Relaxed structures from a DFT study of randomly placed Ni atoms on Si sites in NiSi2 (Fm-3m); 12.1 per 100 lattice sites, or 18% of the Si sites

They can include metastable forms, forms that only their symmetry keeps from distorting, and reference structures, such as a clean host or a free molecule. Many lattices were held, and may come from another functional. Learned potentials proposed many of the starting structures, and made any amorphous part.

A periodic cell (94 Ni and 113 Si atoms), relaxed in PBEsol with the lattice free:
207
Lattice="5.3556 -8.0762 8.0583 -10.7065 -8.0131 -2.626 8.009 -7.9522 -10.6037" pbc="T T T"
Si -1.356 -14.642 -11.928
Ni 5.27 -10.592 -10.92
Ni -2.775 -13.325 -10.721
Ni 0.094 -15.768 -10.589
Ni 2.592 -13.189 -10.419
Si 3.944 -14.74 -9.38
Si 6.418 -9.447 -9.356
Si -1.326 -14.483 -9.299
Ni -1.378 -11.956 -9.316
Si 4.111 -11.748 -9.304
Ni -1.299 -17.295 -9.247
Si 1.124 -17.29 -9.196
Si -3.947 -14.614 -9.233
Si 1.123 -11.957 -9.211
Ni 3.975 -9.314 -9.241
Si 1.341 -14.592 -9.032
Ni 5.211 -13.392 -8.07
Ni 2.62 -16.089 -7.955
Ni 7.859 -10.483 -7.964
Ni -0.021 -18.65 -7.756
Ni -2.526 -15.733 -7.844
Ni -5.274 -13.361 -7.817
Ni -0.052 -13.284 -7.816
Ni 2.55 -10.812 -7.837
Ni -2.713 -10.629 -7.83
Ni 5.487 -7.969 -7.848
Si 6.579 -11.97 -6.893
Si 4.014 -9.379 -6.798
Si 6.581 -14.607 -6.681
Si 9.362 -11.741 -6.736
Si 1.31 -9.278 -6.684
Si -1.353 -9.236 -6.694
Si -1.427 -17.255 -6.584
Ni 4.016 -14.774 -6.576
Si 3.995 -12.136 -6.622
Si -1.404 -11.985 -6.623
Si 4.095 -6.67 -6.58
Ni 1.272 -20.199 -6.51
Si 3.87 -19.998 -6.468
Si 1.297 -17.259 -6.469
Si -3.962 -14.762 -6.454
Ni 1.303 -14.695 -6.462
Si -3.952 -12.052 -6.499
Si 3.934 -17.213 -6.371
Si -1.136 -14.656 -6.377
Si 1.341 -12.159 -6.373
Si -6.67 -12.048 -6.412
Si 6.871 -9.231 -6.36
Ni 7.905 -13.117 -5.469
Ni 5.296 -10.707 -5.418
Ni -0.066 -10.56 -5.418
Ni 5.567 -16.01 -5.271
Ni -5.245 -10.633 -5.294
Ni 2.715 -8.045 -5.323
Ni -2.67 -7.923 -5.295
Ni 2.561 -18.665 -5.177
Ni 2.849 -13.375 -5.172
Ni -2.625 -13.352 -5.109
Ni -0.022 -16.103 -5.016
Si 1.3 -6.693 -4.068
Si 1.253 -20.091 -4.016
Si 4.079 -14.861 -4.008
Si 6.848 -14.554 -4.006
Ni 9.237 -14.614 -4.017
Si 1.298 -14.494 -3.981
Si 9.513 -12.266 -4.035
Si 1.337 -9.445 -4.011
Si -3.948 -9.318 -3.982
Si -1.346 -9.306 -4.011
Si 4.243 -9.284 -3.974
Ni 6.695 -9.29 -3.953
Si -1.289 -6.587 -4.039
Si 1.345 -4.064 -4.026
Si 6.689 -20.015 -3.85
Si 6.64 -17.358 -3.903
Ni 3.998 -17.29 -3.891
Ni 12.069 -14.753 -3.892
Ni -6.737 -12.019 -3.949
Si -1.137 -11.987 -3.946
Ni 1.297 -11.979 -3.934
Si 6.63 -11.809 -3.916
Si -6.712 -9.494 -3.946
Si -9.346 -9.381 -3.906
Si 4.039 -6.702 -3.943
Ni -1.402 -17.506 -3.807
Si -4.124 -11.997 -3.77
Si 3.904 -11.939 -3.842
Si -4.009 -6.675 -3.766
Si 3.964 -19.874 -3.745
Si 1.368 -17.378 -3.654
Si 9.215 -17.191 -3.74
Si -1.411 -14.841 -3.689
Si -4.033 -14.595 -3.732
Ni 5.369 -13.345 -2.806
Ni 8.242 -10.819 -2.783
Ni -2.909 -16.201 -2.693
Ni -2.581 -10.648 -2.704
Ni -5.382 -8.16 -2.665
Ni -0.019 -7.989 -2.699
Ni 2.574 -5.458 -2.704
Ni -2.524 -5.232 -2.737
Ni 2.756 -10.44 -2.639
Ni -0.031 -18.875 -2.513
Ni 5.45 -18.61 -2.518
Ni 7.83 -15.927 -2.525
Ni 2.648 -15.805 -2.537
Ni -0.071 -13.362 -2.492
Ni -8.042 -10.559 -2.489
Ni 5.329 -7.89 -2.452
Ni 10.569 -13.473 -2.427
Ni -5.408 -13.324 -2.444
Si 1.515 -12.01 -1.494
Si 6.741 -9.584 -1.519
Si 3.82 -17.44 -1.364
Si -4.045 -4.217 -1.354
Si -1.413 -17.344 -1.282
Ni -1.437 -14.863 -1.286
Ni -4.032 -14.784 -1.252
Si 12.043 -14.771 -1.34
Si 4.026 -14.463 -1.309
Si 6.623 -14.457 -1.253
Ni 3.986 -12.066 -1.27
Si -4.025 -9.446 -1.254
Si -1.29 -9.367 -1.344
Si 1.373 -9.269 -1.305
Si -1.504 -6.711 -1.312
Si 1.317 -6.727 -1.298
Si -6.48 -6.637 -1.304
Ni -3.997 -6.634 -1.301
Si 1.444 -19.995 -1.211
Si 6.834 -17.375 -1.164
Ni 1.307 -17.34 -1.246
Si 1.069 -14.881 -1.227
Si 9.361 -14.924 -1.22
Si -6.808 -12.017 -1.231
Ni 6.746 -12.013 -1.245
Si 9.23 -12.042 -1.196
Ni -3.934 -11.917 -1.219
Si -6.672 -9.319 -1.195
Si 4.032 -9.317 -1.217
Si 3.986 -6.505 -1.217
Si -1.243 -4.004 -1.24
Si 1.491 -4.044 -1.156
Si -1.458 -12.061 -1.15
Si -9.308 -9.343 -1.078
Ni 0.099 -10.668 -0.099
Ni 5.309 -15.983 0.003
Ni -0.007 -5.469 -0.036
Ni -2.72 -13.458 0.102
Ni 2.451 -13.459 0.055
Ni 5.336 -10.554 0.073
Ni -2.607 -8.195 0.09
Ni 2.696 -7.941 0.117
Ni 0.024 -0.175 0.094
Ni 8.109 -13.469 0.199
Ni -5.474 -10.697 0.184
Ni -0.135 -16.102 0.26
Si 3.984 -12.067 1.136
Si 3.945 -14.678 1.344
Si -3.885 -12.012 1.334
Si 6.731 -11.9 1.273
Si 1.363 -9.351 1.335
Si -1.334 -6.696 1.336
Ni -1.413 -3.972 1.254
Si 1.318 -17.363 1.39
Si -3.974 -14.776 1.365
Si 6.701 -14.753 1.397
Si -1.396 -14.631 1.434
Si 1.074 -12.119 1.381
Ni -1.317 -11.98 1.431
Si -1.317 -9.565 1.403
Si -4.038 -9.399 1.419
Ni 1.347 -4.058 1.434
Si -1.393 -17.439 1.529
Si 1.274 -14.748 1.466
Si 9.44 -12.13 1.521
Si 4.069 -9.374 1.528
Si 4.071 -6.667 1.471
Si 1.367 -6.54 1.453
Si -6.674 -12.08 1.617
Ni 6.744 -9.408 1.588
Ni 2.588 -10.854 2.536
Ni 5.349 -13.341 2.601
Ni -5.183 -13.413 2.67
Ni 0.045 -8.051 2.696
Ni -2.739 -16.103 2.803
Ni 8.137 -10.836 2.841
Ni 5.293 -7.957 2.797
Ni -0.008 -13.53 2.9
Ni -2.801 -10.627 2.881
Ni 2.747 -5.411 2.896
Si -1.396 -12.066 3.962
Si 1.365 -12.097 4.034
Si 4.06 -11.905 3.994
Si 1.452 -9.47 3.993
Ni 4.024 -9.516 4.045
Si -1.22 -9.426 4.037
Si 6.587 -9.437 3.993
Si -4.147 -14.778 4.151
Si -1.397 -14.83 4.155
Si 1.301 -6.696 4.172
Si 3.994 -6.823 4.266
Ni -2.686 -13.383 5.44
Ni 0.045 -10.788 5.393
Ni 2.546 -8.165 5.397
Ni 5.516 -10.849 5.473
Si 4.094 -9.342 6.539

A periodic cell (94 Ni and 113 Si atoms), relaxed in PBEsol with the lattice free:
207
Lattice="8.0211 8.0705 -5.3973 -10.6257 8.031 -2.6543 -0.0391 7.9956 13.322" pbc="T T T"
Si -3.95 14.8 -6.749
Si -1.274 14.798 -6.73
Ni 0.102 10.865 -5.463
Ni -2.586 13.501 -5.429
Ni -1.31 9.417 -4.155
Si 1.234 9.426 -4.107
Si 4.046 9.418 -4.077
Si 6.708 9.516 -4.097
Ni -3.904 12.025 -4.054
Si -1.41 11.983 -4.067
Si 1.391 12.105 -4.067
Si 4.124 12.051 -4.102
Ni -3.949 9.379 -3.988
Ni -6.665 12.03 -4.039
Si -4.016 14.707 -3.976
Si -1.286 14.733 -4.032
Si 1.389 14.715 -4.041
Si 4.012 6.779 -3.935
Si -6.501 9.562 -3.93
Ni 2.588 5.391 -2.899
Ni 5.467 8.15 -2.767
Ni 2.695 10.723 -2.777
Ni 0.071 8.109 -2.739
Ni -5.256 13.375 -2.715
Ni 0.018 13.387 -2.728
Ni -2.538 16.039 -2.729
Ni -5.353 8.05 -2.577
Ni -2.527 10.671 -2.62
Ni -8.01 10.699 -2.518
Ni 4.029 6.704 -1.458
Ni 1.398 6.734 -1.366
Si 1.418 9.292 -1.427
Si 4.043 9.331 -1.443
Si -4.05 9.59 -1.387
Si -1.359 12.044 -1.362
Si -6.504 12.062 -1.411
Si 1.376 12.077 -1.43
Si 4.007 12.061 -1.448
Si 1.365 14.842 -1.39
Ni -3.937 17.436 -1.4
Si -3.958 4.039 -1.324
Si 1.549 4.162 -1.314
Si -6.613 6.704 -1.292
Si -3.897 6.733 -1.333
Ni -1.241 6.745 -1.305
Si -9.295 9.336 -1.28
Si -1.253 9.283 -1.321
Ni -4.01 12.011 -1.255
Ni -3.889 14.678 -1.292
Si -1.406 14.661 -1.349
Si -1.291 4.129 -1.231
Si -6.667 9.367 -1.229
Si 6.7 9.371 -1.222
Si -1.305 17.347 -1.2
Ni 0.131 10.735 -0.152
Ni 5.316 10.813 -0.158
Ni -2.671 2.632 -0.089
Ni -2.761 8.149 -0.099
Ni 2.724 13.414 -0.115
Ni -2.591 18.905 -0.115
Ni 0.139 5.297 -0.009
Ni -5.263 5.365 0.008
Ni 2.767 8.172 0.009
Ni -0.036 15.867 0.022
Ni -5.33 16.089 -0.03
Ni -7.96 7.998 0.064
Ni -2.457 13.311 0.107
Ni -5.463 10.687 0.168
Si 1.394 6.728 1.11
Si -3.809 17.342 1.119
Si 4.127 6.707 1.161
Si 3.986 12.048 1.241
Si 6.633 12.043 1.247
Si -4.081 12.2 1.22
Si 4.145 14.729 1.228
Ni -1.271 4.007 1.343
Si -3.82 6.723 1.289
Ni -1.328 6.698 1.27
Si -3.918 9.389 1.331
Ni -1.287 9.392 1.327
Si 1.266 9.372 1.268
Si 4.158 9.427 1.266
Si -1.287 11.809 1.329
Si 1.388 12.048 1.253
Ni -9.298 12.17 1.329
Ni -4.008 14.627 1.341
Si 1.368 14.637 1.289
Si -6.475 14.682 1.28
Ni -1.298 17.418 1.304
Si 1.207 17.357 1.316
Si -1.305 20.025 1.279
Si -9.295 9.377 1.41
Si -6.91 12.054 1.364
Si 1.231 4.041 1.526
Si -1.417 14.794 1.502
Si -6.678 9.358 1.567
Ni 2.74 5.48 2.529
Ni 2.713 15.958 2.519
Ni -5.24 7.914 2.599
Ni 0.204 7.925 2.614
Ni 2.681 10.712 2.598
Ni 0.085 13.276 2.593
Ni 5.283 13.288 2.632
Ni -2.66 21.461 2.576
Ni -0.003 2.51 2.737
Ni -2.746 5.298 2.654
Ni -2.801 10.773 2.71
Ni -2.773 16.16 2.718
Ni 0.022 18.887 2.664
Ni -8.124 10.671 2.794
Ni -5.47 13.251 2.766
Si -1.392 9.187 3.702
Si -1.202 4.111 3.839
Si 6.639 14.75 3.782
Si -1.25 17.374 3.82
Ni -1.363 6.751 3.888
Si 1.357 9.338 3.9
Si 4.036 9.383 3.921
Si 6.659 12.029 3.939
Si -1.367 12.133 3.939
Si -9.341 12.272 3.889
Si -3.924 14.623 3.876
Ni -1.337 14.645 3.94
Si 3.988 14.698 3.914
Si -6.604 17.347 3.934
Ni 1.359 17.331 3.921
Si 3.858 17.387 3.912
Si -3.897 6.664 3.98
Si -4.218 9.401 4.006
Si 3.974 12.032 3.958
Si -6.823 14.673 3.972
Si 1.178 14.851 4.021
Si -4.02 17.426 4.019
Si -4.022 20.118 3.96
Si -1.358 20.116 3.956
Si 1.274 6.542 4.101
Ni -6.655 9.293 4.075
Si -6.692 11.828 4.087
Si -4.077 12.004 4.062
Si 1.289 11.967 4.082
Ni -0.153 10.518 5.138
Ni 2.733 8.056 5.173
Ni -2.777 8.153 5.235
Ni 2.663 13.409 5.178
Ni 5.295 16.063 5.236
Ni 5.321 10.723 5.286
Ni -5.323 15.963 5.26
Ni -0.177 16.184 5.35
Ni -2.684 18.792 5.296
Ni 2.714 18.799 5.313
Ni 0.018 21.461 5.263
Ni -0.224 5.387 5.387
Ni -7.929 13.297 5.431
Ni -2.704 13.282 5.388
Ni -5.333 10.713 5.544
Si 1.337 17.33 6.504
Ni 1.351 6.731 6.648
Si -1.365 9.24 6.639
Si 1.312 9.318 6.567
Si -1.236 11.894 6.592
Ni 1.324 11.911 6.552
Si 3.826 12.039 6.627
Si -9.316 14.706 6.557
Si -3.996 14.675 6.613
Si -1.256 14.669 6.585
Ni 1.275 14.733 6.6
Si 3.831 14.729 6.621
Si 6.596 14.734 6.572
Si -6.617 17.314 6.631
Si -3.98 17.374 6.633
Si 3.983 17.384 6.582
Si -1.333 20.125 6.581
Si 1.37 20.121 6.583
Ni -1.442 6.802 6.737
Si -4 9.329 6.711
Si -3.967 12.031 6.748
Si -6.621 14.697 6.686
Si -1.36 17.483 6.736
Si -4.01 20.12 6.717
Si -6.63 12.067 6.771
Ni -2.679 16.005 7.803
Ni -5.318 18.676 7.837
Ni -0.081 13.276 7.927
Ni 5.248 13.404 7.943
Ni 2.733 10.571 7.988
Ni -7.943 16.061 8.024
Ni 2.666 16.129 7.995
Ni 0.01 8.162 8.106
Ni -2.66 10.673 8.056
Ni -5.273 13.429 8.086
Si 1.325 11.992 9.114
Si 1.179 14.73 9.167
Si -9.319 14.714 9.277
Ni -1.364 14.736 9.302
Si -1.346 9.408 9.387
Si 1.351 9.398 9.378
Si -6.638 11.993 9.362
Si -3.977 12.039 9.36
Si 3.972 12.04 9.368
Si -1.329 12.135 9.376
Si -6.638 14.735 9.366
Si -3.865 14.895 9.38
Ni 0.04 10.777 10.697
Ni -2.723 13.337 10.695
Si -1.334 9.37 11.938
Si 1.353 9.399 12.001
Ni -0.031 8.006 13.269

A periodic cell (94 Ni and 113 Si atoms), relaxed in PBEsol with the lattice free:
207
Lattice="-2.6821 -13.3166 -0.0345 -10.7043 2.6378 -7.992 5.3688 -2.6987 -13.3627" pbc="T T T"
Si -6.663 -11.878 -20.061
Si -6.626 -4.167 -20.134
Ni -6.688 -9.404 -20.019
Si -6.618 -6.826 -19.964
Si -4.033 -1.346 -19.858
Ni -5.252 -13.272 -18.828
Ni -5.484 -2.793 -18.791
Ni -5.125 -7.993 -18.73
Ni -2.779 -5.23 -18.666
Ni -8.085 -10.812 -18.619
Si -6.656 -9.281 -17.6
Si -3.926 -11.997 -17.469
Si -6.735 -12.273 -17.369
Ni -6.661 -6.72 -17.387
Si -4.008 -6.615 -17.364
Ni -1.258 -6.613 -17.419
Si -6.779 -4.218 -17.391
Ni -4.03 -1.361 -17.382
Si -3.976 -9.366 -17.283
Si -1.325 -4.167 -17.282
Si -4.066 -3.852 -17.342
Si -6.472 -1.419 -17.286
Si -1.509 -1.372 -17.332
Si -9.377 -12.048 -17.228
Ni -5.406 -10.794 -16.252
Ni -2.623 -13.317 -16.132
Ni -7.991 -8.18 -16.124
Ni -2.674 -7.954 -16.087
Ni -7.942 -2.738 -16.069
Ni -5.303 -5.333 -15.975
Ni 0.112 -5.318 -15.886
Ni -2.646 -2.779 -15.906
Ni -5.434 -0.012 -15.805
Si -1.371 -14.681 -14.753
Si -1.122 -12.076 -14.752
Si -6.686 -11.95 -14.76
Si -6.5 -9.398 -14.81
Si -6.818 -6.714 -14.765
Si -1.365 -6.666 -14.77
Si -1.31 -1.294 -14.762
Ni 1.317 -12.034 -14.68
Si -3.953 -11.865 -14.7
Ni -4.007 -9.446 -14.721
Si -9.329 -9.284 -14.696
Si -1.464 -9.334 -14.75
Ni -9.344 -6.805 -14.733
Si -4.025 -6.803 -14.684
Si -6.67 -4.045 -14.684
Si 1.211 -9.447 -14.607
Si 1.319 -6.781 -14.646
Si -4.023 -4.076 -14.623
Si -1.336 -4.056 -14.621
Si -6.718 -1.461 -14.649
Si -4.023 -1.402 -14.616
Si 1.369 -4.02 -14.471
Si -9.374 -12.01 -14.44
Ni -5.328 -13.278 -13.587
Ni 2.785 -5.527 -13.464
Ni -8.04 -5.305 -13.482
Ni -2.429 -10.779 -13.38
Ni -7.866 -10.57 -13.385
Ni 2.691 -10.535 -13.352
Ni -5.432 -8.004 -13.405
Ni -0.147 -7.983 -13.382
Ni -0.105 -2.588 -13.392
Ni 2.645 -15.973 -13.335
Ni -0.031 -13.5 -13.303
Ni -2.695 -5.404 -13.298
Ni -5.415 -2.78 -13.32
Ni -8.08 -0.256 -13.303
Si -4.026 -9.541 -12.313
Si -6.603 -12.081 -12.08
Ni -9.394 -11.987 -12.084
Si 1.444 -12.021 -12.145
Si -9.438 -9.48 -12.109
Ni -9.484 -6.58 -12.146
Ni 1.393 -4.037 -12.068
Si 1.313 -14.732 -11.974
Si -1.388 -12.17 -12
Ni -3.966 -12.073 -12.024
Ni 1.197 -9.381 -11.998
Si -4.226 -6.658 -12.003
Si 1.319 -6.693 -12.016
Ni -6.693 -6.593 -11.984
Si -6.841 -4.146 -11.959
Si -1.166 -4.07 -12.031
Si 3.837 -4.047 -12.04
Si -3.967 -3.907 -11.981
Si -9.559 -1.561 -12.004
Si 1.381 -1.605 -11.98
Ni -3.964 -1.311 -11.999
Si -6.424 -1.178 -11.96
Si -1.475 -1.216 -12.03
Si -9.152 1.24 -11.966
Si -1.255 -9.393 -11.886
Si -6.677 -9.187 -11.907
Si -1.449 -6.767 -11.876
Ni -9.344 -3.993 -11.945
Ni 2.731 -8.048 -10.872
Ni -5.339 -10.619 -10.774
Ni -2.928 -8.154 -10.829
Ni -8.242 -8.033 -10.84
Ni -2.577 -13.537 -10.655
Ni 0.044 -10.907 -10.68
Ni -0.039 -5.454 -10.7
Ni -2.483 -2.805 -10.666
Ni -7.87 -2.543 -10.656
Ni -10.777 -10.6 -10.619
Ni -10.87 -5.334 -10.624
Ni -5.294 -5.204 -10.563
Ni 2.771 -2.721 -10.494
Ni -5.226 0.17 -10.513
Si -3.985 -12.055 -9.609
Si -6.742 -6.78 -9.586
Si -9.323 -3.99 -9.571
Si -3.864 -1.319 -9.572
Ni -1.371 -9.377 -9.476
Si -9.422 -6.65 -9.532
Si 1.357 -4.191 -9.463
Si -9.386 -11.937 -9.419
Si -9.259 -9.329 -9.383
Ni -6.693 -9.264 -9.388
Si 1.35 -9.325 -9.443
Ni 1.359 -6.836 -9.376
Si -3.872 -6.64 -9.353
Si 1.314 -12.13 -9.312
Si -1.331 -12.028 -9.338
Si -12.067 -9.332 -9.315
Ni -1.511 -6.74 -9.344
Si -1.321 -4.235 -9.28
Si -3.967 -3.917 -9.294
Si -1.27 -1.463 -9.308
Si -9.265 -1.318 -9.306
Si -6.645 -1.206 -9.332
Si -6.586 -11.759 -9.198
Si -4.165 -9.32 -9.222
Si -6.634 -3.92 -9.165
Si 1.375 -1.439 -9.236
Si -9.363 1.359 -9.228
Ni -2.761 -10.803 -8.153
Ni -8.102 -5.403 -8.212
Ni -2.58 -0.03 -8.171
Ni -10.638 -8.025 -8.132
Ni -10.601 -2.731 -8.09
Ni -5.207 -2.411 -8.083
Ni -8.122 -10.641 -7.992
Ni -0.069 -8.142 -8.026
Ni -5.402 -7.762 -8.039
Ni 0 -2.806 -7.969
Ni -0.049 -13.369 -7.884
Ni -8.005 0.045 -7.914
Ni -2.791 -5.229 -7.846
Si -6.546 -9.382 -6.869
Si 1.319 -6.815 -6.865
Si -1.39 -6.734 -6.885
Si -1.473 -9.407 -6.804
Ni -3.993 -9.31 -6.771
Si -9.439 -6.653 -6.774
Si -1.565 -12.053 -6.678
Ni -6.634 -12.006 -6.675
Si -9.318 -9.247 -6.712
Si -6.712 -6.405 -6.719
Si 1.383 -4.129 -6.741
Si -9.15 -3.993 -6.742
Ni -6.689 -3.94 -6.749
Si -4.197 -3.866 -6.661
Si -9.402 -1.32 -6.699
Si -1.351 -1.288 -6.689
Ni -4.047 -12.044 -6.589
Si -3.994 -6.789 -6.629
Si 1.339 -1.488 -6.612
Si -6.659 -1.431 -6.628
Si -3.98 -1.062 -6.647
Si -6.552 1.299 -6.628
Si -1.411 -3.964 -6.476
Ni -0.001 -5.468 -5.582
Ni -0.129 -10.793 -5.431
Ni -7.985 -7.885 -5.433
Ni -2.788 -2.541 -5.368
Ni -2.622 -13.533 -5.305
Ni -5.369 -10.514 -5.307
Ni -2.572 -7.988 -5.297
Ni -5.215 -5.363 -5.33
Ni -5.443 -0.029 -5.169
Si -6.543 -12.002 -4.123
Si -1.201 -9.328 -4.092
Si -6.707 -9.239 -4.093
Si -6.695 -6.501 -4.067
Ni -4.008 -11.989 -4.014
Si -1.492 -12.029 -4.045
Si -3.977 -9.37 -3.964
Si -3.972 -6.716 -4.026
Si -1.266 -6.509 -4.022
Si -3.965 -3.969 -3.968
Ni -1.301 -4.033 -4.001
Si -1.353 -1.41 -3.936
Si -4.031 -1.315 -3.926
Ni -5.43 -7.909 -2.77
Ni -2.519 -10.581 -2.693
Ni -2.791 -5.436 -2.596
Ni 0.142 -2.604 -2.614
Ni -2.706 -0.067 -2.553
Si -4.015 -11.846 -1.491
Si -1.291 -4.043 -1.539
Si -1.351 -6.632 -1.312
Si -1.296 -1.345 -1.302
Si -1.46 -9.273 -1.191
